Relaxed crystal structures

CaCuI3 (C2/m), relaxed in r2SCAN+rVV10:
{"group": "C2/m", "cell": {"a": 18.795, "b": 4.437, "c": 8.529, "beta": 102.19}, "sites": [["Cu", "4i", 0.078, 0, 0.8063], ["Ca", "4i", 0.3424, 0, 0.6821], ["I", "4i", 0.1711, 0, 0.0774], ["I", "4i", 0.4913, 0, 0.2487], ["I", "4i", 0.8326, 0, 0.4146]]}

CuI (F-43m), relaxed in r2SCAN+rVV10:
{"group": "F-43m", "cell": {"a": 5.98}, "sites": [["Cu", "4a", 0, 0, 0], ["I", "4c", 0.25, 0.25, 0.25]]}

CsCaBr3 (Pnma), relaxed in r2SCAN+rVV10:
{"group": "Pnma", "cell": {"a": 7.963, "b": 11.333, "c": 7.974}, "sites": [["Cs", "4c", 0.0227, 0.25, 0.9959], ["Ca", "4b", 0, 0, 0.5], ["Br", "4c", 0.5, 0.25, 0.0383], ["Br", "8d", 0.2795, 0.0197, 0.7207]]}

CaHgOCl2 (C2/m), relaxed in r2SCAN+rVV10:
{"group": "C2/m", "cell": {"a": 19.229, "b": 3.86, "c": 6.445, "beta": 112.08}, "sites": [["Hg", "2a", 0, 0, 0], ["Hg", "2c", 0, 0, 0.5], ["O", "4i", 0.0765, 0, 0.3207], ["Ca", "4i", 0.6521, 0, 0.4652], ["Cl", "4i", 0.2447, 0, 0.7293], ["Cl", "4i", 0.5893, 0, 0.8029]]}

CaHgOCl2 (C2/m), relaxed in r2SCAN+rVV10:
{"group": "C2/m", "cell": {"a": 12.412, "b": 3.76, "c": 9.515, "beta": 101.25}, "sites": [["Hg", "2a", 0, 0, 0], ["Hg", "2d", 0, 0.5, 0.5], ["O", "4i", 0.8432, 0, 0.0247], ["Ca", "4i", 0.3096, 0, 0.1523], ["Cl", "4i", 0.83, 0, 0.3794], ["Cl", "4i", 0.5487, 0, 0.265]]}

CaHgOCl2 (P21/m), relaxed in r2SCAN+rVV10:
{"group": "P2_1/m", "cell": {"a": 6.62, "b": 3.797, "c": 9.176, "beta": 100.73}, "sites": [["Ca", "2e", 0.2239, 0.25, 0.0194], ["Hg", "2e", 0.87, 0.25, 0.3137], ["O", "2e", 0.9232, 0.25, 0.1046], ["Cl", "2e", 0.5101, 0.25, 0.8261], ["Cl", "2e", 0.7737, 0.25, 0.5438]]}

CaHgOBr2 (P21/m), relaxed in r2SCAN+rVV10:
{"group": "P2_1/m", "cell": {"a": 6.801, "b": 3.895, "c": 9.488, "beta": 101.41}, "sites": [["Ca", "2e", 0.2129, 0.25, 0.0101], ["Hg", "2e", 0.8837, 0.25, 0.3088], ["O", "2e", 0.9301, 0.25, 0.1031], ["Br", "2e", 0.512, 0.25, 0.8193], ["Br", "2e", 0.766, 0.25, 0.5374]]}

CaHgOBr2 (C2/m), relaxed in r2SCAN:
{"group": "C2/m", "cell": {"a": 13.496, "b": 3.828, "c": 9.388, "beta": 86.64}, "sites": [["Ca", "4i", 0.3524, 0, 0.0476], ["Hg", "4i", 0.2949, 0, 0.6803], ["O", "4i", 0.2308, 0, 0.8821], ["Br", "4i", 0.3756, 0, 0.4389], ["Br", "4i", -0.0406, 0, 0.8295]]}

CaHgOBr2 (P21/c), relaxed in r2SCAN:
{"group": "P2_1/c", "cell": {"a": 9.396, "b": 7.518, "c": 7.017, "beta": 89.37}, "sites": [["Ca", "4e", 0.0442, 0.1305, 0.2964], ["Hg", "4e", 0.3107, 0.4822, 0.156], ["O", "4e", 0.1105, 0.3841, 0.112], ["Br", "4e", 0.5449, 0.608, 0.241], ["Br", "4e", 0.1689, 0.8648, 0.0366]]}

CaHgOBr2 (P21/c), relaxed in r2SCAN+rVV10:
{"group": "P2_1/c", "cell": {"a": 9.262, "b": 7.441, "c": 6.981, "beta": 88.94}, "sites": [["Ca", "4e", 0.0483, 0.128, 0.2962], ["Hg", "4e", 0.3131, 0.4847, 0.1575], ["O", "4e", 0.1108, 0.3833, 0.1132], ["Br", "4e", 0.5515, 0.6102, 0.2426], ["Br", "4e", 0.1704, 0.8604, 0.0313]]}

CaHgOBr2 (P21/m), relaxed in r2SCAN:
{"group": "P2_1/m", "cell": {"a": 6.821, "b": 3.957, "c": 9.408, "beta": 91.87}, "sites": [["Ca", "2e", 0.1993, 0.25, 0.9549], ["Hg", "2e", 0.0761, 0.25, 0.3169], ["O", "2e", 0.948, 0.25, 0.1188], ["Br", "2e", 0.6041, 0.25, 0.8422], ["Br", "2e", 0.2537, 0.25, 0.5474]]}

Ca5Hg3O4Br8 (Pm), relaxed in r2SCAN+rVV10:
{"group": "Pm", "cell": {"a": 6.737, "b": 7.909, "c": 9.288, "beta": 86.72}, "sites": [["Ca", "1a", 0.194, 0, 0.9367], ["Ca", "1b", 0.199, 0.5, 0.955], ["Ca", "2c", 0.8018, 0.2441, 0.0569], ["Ca", "1a", 0.0855, 0, 0.3208], ["Hg", "1b", 0.0723, 0.5, 0.3204], ["Hg", "2c", 0.9396, 0.2505, 0.6854], ["O", "1a", 0.9475, 0, 0.1206], ["O", "1b", 0.9382, 0.5, 0.1288], ["O", "2c", 0.0587, 0.2581, 0.8831], ["Br", "1a", 0.6283, 0, 0.8506], ["Br", "1b", 0.6154, 0.5, 0.8504], ["Br", "2c", 0.3739, 0.2389, 0.171], ["Br", "1a", 0.2609, 0, 0.5923], ["Br", "1b", 0.2626, 0.5, 0.5413], ["Br", "2c", 0.7677, 0.2372, 0.4542]]}

Ca7Hg5O6Br12 (Pm), relaxed in r2SCAN:
{"group": "Pm", "cell": {"a": 6.82, "b": 11.927, "c": 9.377, "beta": 88.6}, "sites": [["Ca", "1a", 0.194, 0, 0.937], ["Ca", "1a", 0.0988, 0, 0.3158], ["Ca", "2c", 0.1986, 0.3347, 0.9535], ["Ca", "2c", 0.8066, 0.162, 0.0518], ["Ca", "1b", 0.7985, 0.5, 0.0492], ["Hg", "2c", 0.0719, 0.3399, 0.3166], ["Hg", "2c", 0.9409, 0.1667, 0.6825], ["Hg", "1b", 0.9263, 0.5, 0.6879], ["O", "1a", 0.9543, 0, 0.1167], ["O", "2c", 0.9431, 0.3355, 0.1229], ["O", "2c", 0.0567, 0.1728, 0.8816], ["O", "1b", 0.0559, 0.5, 0.8811], ["Br", "1a", 0.6263, 0, 0.8511], ["Br", "1a", 0.257, 0, 0.5949], ["Br", "2c", 0.6112, 0.3303, 0.8475], ["Br", "2c", 0.2544, 0.336, 0.5407], ["Br", "2c", 0.3774, 0.1603, 0.1676], ["Br", "2c", 0.779, 0.1566, 0.4471], ["Br", "1b", 0.3896, 0.5, 0.1588], ["Br", "1b", 0.7449, 0.5, 0.4642]]}

Ca7Hg5O6Br12 (Pm), relaxed in r2SCAN+rVV10:
{"group": "Pm", "cell": {"a": 6.756, "b": 11.82, "c": 9.279, "beta": 88.29}, "sites": [["Ca", "1a", 0.194, 0, 0.937], ["Ca", "1a", 0.0943, 0, 0.3191], ["Ca", "2c", 0.1991, 0.3346, 0.9533], ["Ca", "2c", 0.8036, 0.1625, 0.0545], ["Ca", "1b", 0.797, 0.5, 0.0515], ["Hg", "2c", 0.0716, 0.3399, 0.3203], ["Hg", "2c", 0.937, 0.1667, 0.682], ["Hg", "1b", 0.9252, 0.5, 0.6865], ["O", "1a", 0.9515, 0, 0.1183], ["O", "2c", 0.9413, 0.3354, 0.1251], ["O", "2c", 0.0559, 0.1727, 0.8819], ["O", "1b", 0.0563, 0.5, 0.8812], ["Br", "1a", 0.6262, 0, 0.85], ["Br", "1a", 0.2595, 0, 0.5955], ["Br", "2c", 0.6117, 0.3306, 0.8454], ["Br", "2c", 0.2576, 0.3355, 0.5453], ["Br", "2c", 0.3764, 0.1609, 0.1701], ["Br", "2c", 0.7706, 0.1573, 0.4461], ["Br", "1b", 0.3881, 0.5, 0.1622], ["Br", "1b", 0.7403, 0.5, 0.4618]]}

Ca7Hg5O6Br12 (Pm), relaxed in r2SCAN+rVV10:
{"group": "Pm", "cell": {"a": 20.196, "b": 3.949, "c": 9.283, "beta": 88.54}, "sites": [["Ca", "1a", 0.065, 0, 0.937], ["Ca", "1a", 0.4032, 0, 0.9807], ["Ca", "1a", 0.7376, 0, 0.9494], ["Ca", "1a", 0.028, 0, 0.315], ["Hg", "1a", 0.3633, 0, 0.3537], ["Hg", "1a", 0.6958, 0, 0.3206], ["O", "1a", 0.9836, 0, 0.1113], ["O", "1a", 0.3189, 0, 0.1593], ["O", "1a", 0.6521, 0, 0.1254], ["Br", "1a", 0.21, 0, 0.8913], ["Br", "1a", 0.5394, 0, 0.8574], ["Br", "1a", 0.8733, 0, 0.8243], ["Br", "1a", 0.0903, 0, 0.5898], ["Br", "1a", 0.4227, 0, 0.5807], ["Br", "1a", 0.7575, 0, 0.5452], ["Ca", "1b", 0.9356, 0.5, 0.0398], ["Ca", "1b", 0.2707, 0.5, 0.0927], ["Ca", "1b", 0.604, 0.5, 0.0586], ["Hg", "1b", 0.9849, 0.5, 0.6717], ["Hg", "1b", 0.3108, 0.5, 0.7184], ["Hg", "1b", 0.6453, 0.5, 0.6873], ["O", "1b", 0.0209, 0.5, 0.8758], ["O", "1b", 0.3542, 0.5, 0.9144], ["O", "1b", 0.6885, 0.5, 0.8822], ["Br", "1b", 0.123, 0.5, 0.1947], ["Br", "1b", 0.4671, 0.5, 0.1831], ["Br", "1b", 0.7987, 0.5, 0.1557], ["Br", "1b", 0.9297, 0.5, 0.4306], ["Br", "1b", 0.251, 0.5, 0.4902], ["Br", "1b", 0.5845, 0.5, 0.4622]]}

Ca7Hg5O6Br12 (P21/m), relaxed in r2SCAN+rVV10:
{"group": "P2_1/m", "cell": {"a": 6.754, "b": 3.939, "c": 55.798, "beta": 89.22}, "sites": [["Ca", "2e", 0.281, 0.25, 0.0759], ["Ca", "2e", 0.2673, 0.25, 0.243], ["Ca", "2e", 0.2239, 0.25, 0.4089], ["Ca", "2e", 0.1794, 0.25, 0.5748], ["Ca", "2e", 0.1353, 0.25, 0.7406], ["Ca", "2e", 0.0957, 0.25, 0.904], ["Ca", "2e", 0.0199, 0.25, 0.9668], ["Hg", "2e", 0.1771, 0.25, 0.139], ["Hg", "2e", 0.1308, 0.25, 0.3042], ["Hg", "2e", 0.086, 0.25, 0.4701], ["Hg", "2e", 0.0415, 0.25, 0.636], ["Hg", "2e", -0.0003, 0.25, 0.8018], ["O", "2e", 1.0419, 0.25, 0.1068], ["O", "2e", 1.0085, 0.25, 0.2712], ["O", "2e", 0.9641, 0.25, 0.437], ["O", "2e", 0.9197, 0.25, 0.6029], ["O", "2e", 0.8765, 0.25, 0.7688], ["O", "2e", 0.8692, 0.25, 0.9336], ["Br", "2e", 0.3471, 0.25, 0.1773], ["Br", "2e", 0.3005, 0.25, 0.3428], ["Br", "2e", 0.2559, 0.25, 0.5086], ["Br", "2e", 0.2116, 0.25, 0.6745], ["Br", "2e", 0.1719, 0.25, 0.8402], ["Br", "2e", 0.2405, 0.25, 0.0127], ["Br", "2e", 0.7102, 0.25, 0.056], ["Br", "2e", 0.6817, 0.25, 0.225], ["Br", "2e", 0.6375, 0.25, 0.3906], ["Br", "2e", 0.593, 0.25, 0.5565], ["Br", "2e", 0.5494, 0.25, 0.7224], ["Br", "2e", 0.5133, 0.25, 0.8898]]}
